Relaxed structures: amorphous Ge27Sb18Te55

A learned potential made each cell by melting and quenching, and DFT then relaxed it at 0 K.

A cell of the glass, with its volume free (Ge27Sb18Te55), relaxed in r2SCAN+rVV10:
100
Lattice="14.8127 0 0 0 14.8127 0 0 0 14.8127" pbc="T T T"
Te 10.949 1.554 0.298
Sb 7.763 3.678 0.566
Te 9.854 5.537 1.085
Te 13.246 9.131 1.11
Te 1.491 12.109 1.327
Te 4.698 14.721 1.447
Sb 11.013 11.018 1.495
Te 13.79 5.347 1.681
Te 5.752 5.367 1.738
Te 2.283 7.836 1.729
Te 5.632 10.488 1.844
Te 8.658 13.112 1.868
Te 2.554 3.748 2.457
Te 12.723 13.041 2.471
Sb 14.768 2.766 2.677
Te 7.639 1.784 2.792
Ge 0.607 9.689 3.025
Sb 4.05 12.532 3.223
Sb 10.512 14.77 3.323
Ge 3.986 1.827 3.719
Sb 4.743 8.495 3.883
Te 1.805 0.147 4.001
Te 10.318 9.917 4.076
Sb 11.714 7.39 4.402
Te 10.369 4.105 4.705
Te 8.086 6.805 4.696
Ge 7.858 3.137 4.965
Te 2.742 10.191 5.024
Te 6.093 13.22 5.032
Te 14.12 8.496 5.264
Ge 12.208 11.589 5.337
Te 14.55 3.564 5.634
Te 10.006 13.14 5.617
Ge 12.267 2.109 5.905
Ge 6.359 4.983 5.892
Te 2.911 6.411 5.904
Te 6.539 9.152 5.971
Te 13.555 14.329 6.338
Te 8.174 1.072 6.547
Sb 1.35 1.178 6.583
Te 4.042 2.593 6.571
Sb 0.708 12.177 6.577
Ge 4.985 11.485 6.793
Sb 10.126 7.599 6.893
Ge 10.192 4.927 7.214
Ge 1.482 8.313 7.23
Ge 5.532 0.395 7.365
Ge 4.985 7.006 7.624
Te 11.021 10.805 7.801
Te 2.961 13.319 7.897
Ge 2.116 4.67 8.013
Te 7.752 4.599 8.2
Te 11.665 3.074 8.372
Te 6.91 11.811 8.705
Te 3.751 9.147 8.99
Te 14.673 10.827 8.975
Ge 8.61 2.091 9.079
Te 11.96 8.04 9.193
Te 0.489 6.57 9.323
Ge 12.509 12.53 9.322
Te 4.234 5.033 9.684
Te 7.519 7.896 9.826
Ge 14.091 0.159 9.872
Te 6.055 1.419 9.931
Te 0.876 2.598 10.126
Te 9.647 14.136 10.287
Ge 5.941 10.089 10.624
Ge 1.999 11.537 10.581
Sb 12.333 5.469 10.651
Sb 9.838 9.501 10.744
Sb 2.999 0.693 10.899
Ge 6.952 13.794 10.933
Sb 2.806 7.145 11.031
Te 9.811 4.347 11.377
Te 12.325 1.372 11.634
Te 12.127 11.284 11.809
Te 0.764 13.697 11.857
Ge 8.224 6.372 11.95
Te 1.023 9.572 12.536
Ge 10.032 12.782 12.482
Sb 14.224 3.392 12.568
Te 6.37 4.571 12.556
Te 8.021 11.09 12.807
Te 4.313 12.467 12.766
Te 12.374 7.027 13.073
Te 5.17 8.247 13.113
Te 3.858 1.832 13.228
Te 7.277 0.536 13.438
Sb 9.727 8.158 13.36
Te 2.201 5.139 13.486
Ge 12.863 14.744 14.01
Ge 4.709 5.894 14.168
Sb 14.332 11.302 14.291
Ge 2.737 14.23 14.347
Ge 9.463 14.337 14.424
Ge 11.991 4.633 14.497
Te 0.191 1.509 14.615
Ge 6.239 13.078 14.613
Ge 0.495 6.962 14.69
Sb 3.325 10.05 14.668

A cell of the glass, with its volume free (Ge27Sb18Te55), relaxed in r2SCAN+rVV10:
100
Lattice="14.9784 0 0 0 14.9784 0 0 0 14.9784" pbc="T T T"
Sb 5.072 0.327 0.161
Ge 11.503 2.099 0.173
Ge 11.425 5.587 0.327
Te 2.76 2.866 0.361
Te 2.057 8.895 0.782
Te 14.124 5.885 0.897
Te 13.443 0.532 0.98
Ge 12.704 9.579 1.35
Te 3.927 12.531 1.506
Te 10.603 7.827 1.569
Te 14.883 11.967 1.891
Te 10.897 3.719 2.138
Ge 4.681 9.962 2.128
Te 6.305 1.746 2.229
Sb 0.792 3.319 2.315
Ge 12.061 13.361 2.537
Te 10.17 0.269 3.272
Te 6.58 7.087 3.272
Te 14.384 8.57 3.434
Te 10.94 10.718 3.472
Te 2.35 5.277 3.563
Te 6.797 10.852 3.621
Ge 2.051 12.731 3.556
Sb 13.086 6.065 3.838
Ge 7.199 14.649 3.79
Te 1.198 1.26 4.335
Te 2.487 10.256 4.531
Sb 6.466 4.629 4.672
Ge 3.792 1.904 4.926
Ge 9.404 7.446 4.85
Ge 12.637 9.618 5.102
Te 13.537 13.713 5.112
Te 4.538 14.211 5.138
Ge 0.331 5.131 5.284
Ge 5.898 8.177 5.607
Te 12.663 2.571 5.838
Sb 4.967 10.71 5.787
Ge 10.061 14.726 5.85
Te 7.842 1.233 5.999
Te 9.055 4.934 5.957
Sb 9.21 12.129 5.961
Te 11.772 7.45 6.298
Ge 0.369 2.847 6.484
Ge 13.136 11.559 6.527
Te 4.941 5.921 6.724
Te 0.736 7.129 6.94
Te 8.152 8.777 6.886
Sb 1.549 13.578 7.082
Ge 12.226 0.219 7.165
Te 3.738 2.518 7.621
Sb 5.735 14.786 7.666
Ge 11.865 4.145 8.014
Te 7.242 12.373 7.978
Te 0.186 11.349 8.121
Te 11.075 11.752 8.079
Te 3.351 8.792 8.346
Sb 7.655 6.032 8.465
Ge 2.513 6.208 8.812
Te 0.211 0.506 8.917
Te 3.54 12.925 8.943
Te 14.295 4.235 9.256
Te 13.513 8.629 9.312
Te 11.119 1.984 9.502
Te 7.172 3.455 9.624
Sb 2.843 0.999 9.972
Sb 5.459 9.675 10.016
Te 9.972 6.847 10.07
Te 8.26 14.809 10.545
Ge 1.344 9.518 10.556
Ge 0.011 13.38 10.849
Te 5.909 7.042 10.947
Sb 13.682 6.387 11.048
Ge 13.268 1.985 11.114
Sb 12.291 10.258 11.3
Te 8.749 10.758 11.254
Te 2.331 3.433 11.382
Sb 9.411 3.89 11.411
Te 1.485 6.922 11.482
Ge 5.769 14.281 11.64
Te 12.529 14.252 11.773
Te 3.573 10.52 12.1
Ge 8.335 7.307 12.163
Ge 8.412 1.647 12.475
Te 14.817 10.858 12.609
Sb 9.476 13.05 12.736
Te 5.778 1.911 12.777
Te 1.806 14.406 12.771
Te 12.219 3.661 13.14
Te 11.567 8.184 13.084
Sb 0.869 2.043 13.345
Ge 8.965 9.337 13.557
Te 8.286 5.23 13.735
Sb 3.983 8.166 13.687
Te 6.724 13.086 13.993
Ge 13.554 13.282 14.216
Sb 14.402 8.353 14.309
Te 9.358 0.641 14.718
Te 11.285 11.812 14.871
Te 6.254 9.158 14.974
Ge 1.815 11.561 14.963

A cell of the glass, with its volume free (Ge27Sb18Te55), relaxed in r2SCAN+rVV10:
100
Lattice="14.7535 0 0 0 14.7535 0 0 0 14.7535" pbc="T T T"
Te 4.808 2.528 0.053
Te 1.462 4.881 0.224
Sb 13.396 11.049 0.232
Te 9.6 11.4 0.174
Te 10.345 5.508 0.513
Ge 7.111 10.394 0.465
Ge 5.35 12.261 0.551
Te 1.117 8.557 0.708
Te 6.969 14.309 1.125
Sb 13.757 0.738 1.213
Te 5.701 6.104 1.196
Ge 2.976 12.994 1.34
Ge 2.56 2.615 1.688
Sb 3.969 8.547 1.803
Sb 13.239 6.196 1.975
Te 8.915 7.318 2.134
Te 10.46 0.193 2.394
Te 12.076 8.809 2.635
Te 7.604 3.332 2.828
Ge 8.678 12.876 2.906
Te 3.874 0.232 2.972
Te 6.694 9.725 2.976
Te 13.794 12.927 3.071
Ge 0.01 9.506 3.176
Te 2.642 11.199 3.362
Te 0.013 2.171 3.563
Te 3.717 4.45 3.618
Te 11.724 4.487 3.591
Te 0.524 6.903 4.025
Ge 8.925 1.501 4.104
Sb 8.957 5.609 4.449
Ge 1.811 0.445 4.606
Ge 12.158 14.564 4.708
Ge 5.668 2.957 4.85
Sb 5.008 11.44 4.92
Te 7.208 14.416 4.908
Ge 0.617 12.976 5.235
Sb 11.742 9.007 5.462
Ge 1.837 4.052 5.63
Te 8.9 8.433 5.577
Te 10.723 12.405 5.591
Te 4.551 8.78 5.861
Sb 13.024 6.396 6.034
Te 10.304 1.954 6.24
Te 14.617 10.493 6.182
Te 6.595 5.054 6.426
Te 3.07 1.732 6.594
Te 3.261 12.479 7.104
Ge 8.892 14.143 7.076
Te 14.002 14.365 7.122
Te 2.76 5.987 7.377
Te 7.317 11.66 7.407
Ge 12.614 12.063 7.64
Te 13.999 3.606 7.699
Te 10.571 5.51 7.662
Sb 2.646 9.707 7.751
Ge 8.466 3.329 8.173
Ge 8.976 7.678 8.164
Te 6.598 1.155 8.339
Te 13.987 7.859 8.297
Ge 4.702 4.554 8.553
Te 11.001 9.449 8.73
Sb 1.056 1.533 9.099
Ge 6.502 8.79 9.069
Ge 5.283 12.735 9.064
Ge 9.108 11.177 9.263
Ge 0.57 5.785 9.402
Ge 12.078 4.086 9.451
Te 10.46 13.38 9.827
Te 10.333 2.339 10.128
Te 4.379 10.286 10.052
Te 5.561 6.527 10.327
Te 14.25 11.371 10.26
Te 2.556 13.962 10.284
Ge 7.777 4.897 10.355
Te 2.665 3.455 10.78
Te 13.664 0.924 11.008
Sb 6.678 1.357 11.116
Te 9.652 6.693 11.085
Te 7.881 9.926 11.249
Te 1.821 7.561 11.259
Te 13.224 5.416 11.426
Sb 11.724 11.295 11.536
Sb 7.246 13.296 11.568
Ge 0.298 9.475 12.021
Sb 3.889 1.096 12.134
Ge 0.37 13.669 12.164
Te 4.75 12.831 12.844
Sb 0.025 3.186 12.86
Te 7.369 4.059 12.878
Te 12.761 8.789 13.216
Ge 8.584 6.313 13.407
Te 12.461 13.334 13.509
Sb 4.027 5.04 13.745
Te 4.402 8.934 13.753
Sb 8.969 13.948 13.879
Sb 1.365 11.026 13.984
Te 1.355 0.642 14.376
Ge 6.864 7.978 14.383
Te 12.537 3.032 14.609

A cell of the glass, with its volume free (Ge27Sb18Te55), relaxed in r2SCAN+rVV10:
100
Lattice="14.8476 0 0 0 14.8476 0 0 0 14.8476" pbc="T T T"
Ge 9.706 4.548 0.129
Te 7.851 6.731 0.287
Te 11.256 13.452 0.612
Te 0.286 8.237 0.675
Sb 13.677 10.641 0.705
Te 2.676 1.823 1.111
Ge 6.911 2.322 1.124
Sb 4.549 3.899 1.059
Te 11.84 5.896 1.63
Ge 3.591 9.437 1.708
Te 4.745 11.929 1.664
Sb 9.858 8.083 1.781
Te 7.338 14.581 1.777
Te 2.372 5.878 2.136
Te 8.171 10.603 2.151
Ge 10.473 11.777 2.404
Sb 2.378 13.412 2.434
Te 8.812 3.443 2.55
Te 13.762 3.535 3.122
Te 14.03 14.453 3.123
Te 12.375 10.073 3.186
Te 5.569 8.535 3.271
Te 1.236 10.981 3.372
Ge 9.395 0.63 3.54
Ge 4.071 6.575 4.03
Te 5.683 4.483 4.262
Ge 0.998 4.808 4.313
Ge 11.044 5.325 4.272
Te 2.844 1.891 4.607
Te 9.047 7.117 4.615
Te 0.162 7.432 4.716
Te 10.15 12.872 4.699
Ge 13.874 1.597 4.834
Ge 8.51 10.605 4.942
Sb 14.02 12.228 4.916
Sb 3.566 14.001 5.095
Te 6.151 11.813 5.376
Te 7.598 1.227 5.525
Ge 12.688 6.699 5.65
Te 11.57 1.087 5.977
Ge 7.466 5.399 6.174
Ge 3.187 7.345 6.258
Ge 4.632 3.13 6.366
Sb 0.872 1.751 6.768
Te 1.26 13.734 6.781
Sb 10.769 3.617 6.881
Te 2.784 10.746 6.9
Te 5.822 7.417 7.132
Te 11.855 8.719 7.112
Sb 0.027 9.69 7.225
Sb 6.851 13.86 7.186
Te 13.325 4.774 7.396
Te 2.822 4.896 7.351
Te 9.322 12.608 7.802
Te 9.369 6.313 8.351
Te 6.262 3.568 8.84
Ge 12.063 13.721 8.755
Ge 0.772 7.543 8.983
Ge 4.758 5.794 9.184
Sb 8.1 8.78 9.177
Te 13.945 11.576 9.262
Te 14.024 0.945 9.421
Te 10.346 2.568 9.62
Sb 11.861 7.236 9.719
Sb 2.518 11.325 9.717
Te 3.284 1.031 10.083
Te 3.099 8.513 10.067
Te 7.521 0.288 10.428
Te 5.291 11.71 10.351
Sb 8.453 4.655 10.539
Te 1.367 4.116 10.595
Te 10.468 9.581 10.599
Sb 8.721 12.496 10.645
Sb 13.402 3.51 10.658
Ge 1.095 14.286 10.753
Ge 5.127 14.258 11.062
Te 6.847 7.367 11.276
Te 14.22 8.137 11.35
Te 11.315 13.472 11.368
Ge 13.777 10.802 11.932
Te 10.79 5.769 12.306
Sb 9.719 1.132 12.727
Ge 1.917 5.501 12.796
Ge 9.09 7.881 12.864
Te 1.492 11.452 12.858
Sb 2.047 8.518 12.982
Ge 2.803 1.722 13.141
Te 4.391 4.37 13.087
Ge 13.739 2.515 13.153
Te 0.266 0.24 13.277
Te 7.637 2.942 13.48
Te 7.657 11.825 13.567
Te 4.749 14.661 13.609
Ge 4.767 11.731 13.716
Ge 12.933 7.126 14.135
Te 4.67 8.7 14.158
Te 11.298 9.456 14.28
Te 0.047 4.522 14.437
Ge 8.827 13.989 14.523
Te 11.645 2.138 14.712

A cell of the glass, with its volume free (Ge27Sb18Te55), relaxed in r2SCAN+rVV10:
100
Lattice="14.9871 0 0 0 14.9871 0 0 0 14.9871" pbc="T T T"
Ge 2.161 14.349 0.189
Ge 11.171 1.763 0.741
Ge 4.797 6.187 0.678
Ge 1.747 3.507 1.043
Ge 13.508 5.406 1.009
Ge 12.74 9.023 1.279
Te 2.133 11.794 1.332
Sb 6.909 2.242 1.377
Te 6.43 11.911 1.444
Te 0.076 1.588 1.679
Te 10.172 9.046 1.732
Ge 12.978 3.154 1.871
Te 9.452 3.502 1.987
Te 3.783 8.556 1.961
Te 13.461 11.394 2.106
Te 7.03 6.191 2.182
Sb 10.662 11.894 2.34
Te 4.164 0.078 2.373
Te 11.851 14.928 2.677
Te 3.55 4.195 2.833
Ge 4.237 12.476 2.765
Te 13.822 7.229 2.866
Ge 6.27 8.716 3.134
Te 7.422 0.485 3.849
Sb 2.182 0.908 4.317
Ge 9.471 2.097 4.265
Te 12.693 3.717 4.384
Sb 10.109 6.968 4.562
Te 0.605 13.562 4.707
Sb 5.34 6.846 4.906
Te 2.337 7.503 4.901
Ge 11.773 1.269 5.007
Ge 1.801 4.687 4.984
Sb 1.682 10.541 5.025
Te 4.425 11.203 5.065
Ge 5.659 2.257 5.344
Te 8.968 9.493 5.262
Ge 14.003 0.289 6.139
Ge 8.793 3.646 6.114
Te 7.995 6.136 6.288
Te 12.938 10.581 6.39
Te 4.027 0.426 6.483
Te 0.398 2.43 6.779
Ge 11.595 6.369 6.81
Te 14.183 6.507 6.909
Te 7.464 12.444 6.936
Te 3.744 4.5 6.978
Te 10.786 13.96 7.226
Ge 10.528 10.031 7.268
Te 5.274 8.53 7.402
Te 7.16 2.321 7.648
Te 10.918 3.944 7.667
Sb 2.75 7.469 7.858
Te 1.531 10.245 7.864
Ge 2.689 2.454 8.428
Sb 13.464 13.915 8.422
Sb 13.887 8.958 8.511
Ge 9.805 1.183 8.803
Te 10.807 7.922 8.808
Sb 9.46 11.963 8.819
Sb 6.168 14.322 8.764
Sb 13.834 3.797 9.347
Te 1.568 14.083 9.485
Te 4.499 11.898 9.573
Sb 12.457 1.231 9.849
Sb 6.73 10.268 10.176
Te 6.599 6.049 10.303
Te 4.652 1.791 10.395
Te 1.402 3.899 10.632
Te 8.418 14.641 10.591
Te 13.289 11.294 10.882
Te 2.912 8.035 11.037
Ge 5.493 8.163 11.345
Ge 0.659 12.352 11.271
Te 9.125 3.183 11.371
Te 12.321 5.068 11.386
Ge 2.609 0.505 11.515
Sb 2.813 10.893 12.122
Te 10.426 9.181 12.206
Te 14.292 7.465 12.308
Ge 6.97 1.814 12.4
Te 7.009 11.851 12.462
Te 12.214 0.794 12.558
Sb 8.213 5.679 12.574
Ge 0.963 2.062 12.697
Te 3.855 13.757 13.093
Ge 11.226 3.178 13.184
Te 14.888 13.509 13.513
Ge 13.453 11.173 13.7
Ge 12.31 8.264 13.842
Te 6.259 4.121 13.899
Te 6.303 8.086 13.884
Te 0.743 9.526 13.879
Te 3.222 2.434 14.168
Sb 8.809 10.429 14.164
Te 7.915 0.414 14.502
Te 0.665 5.349 14.517
Te 10.458 12.708 14.627
Te 11.229 6.079 14.86
Sb 4.602 10.357 14.867
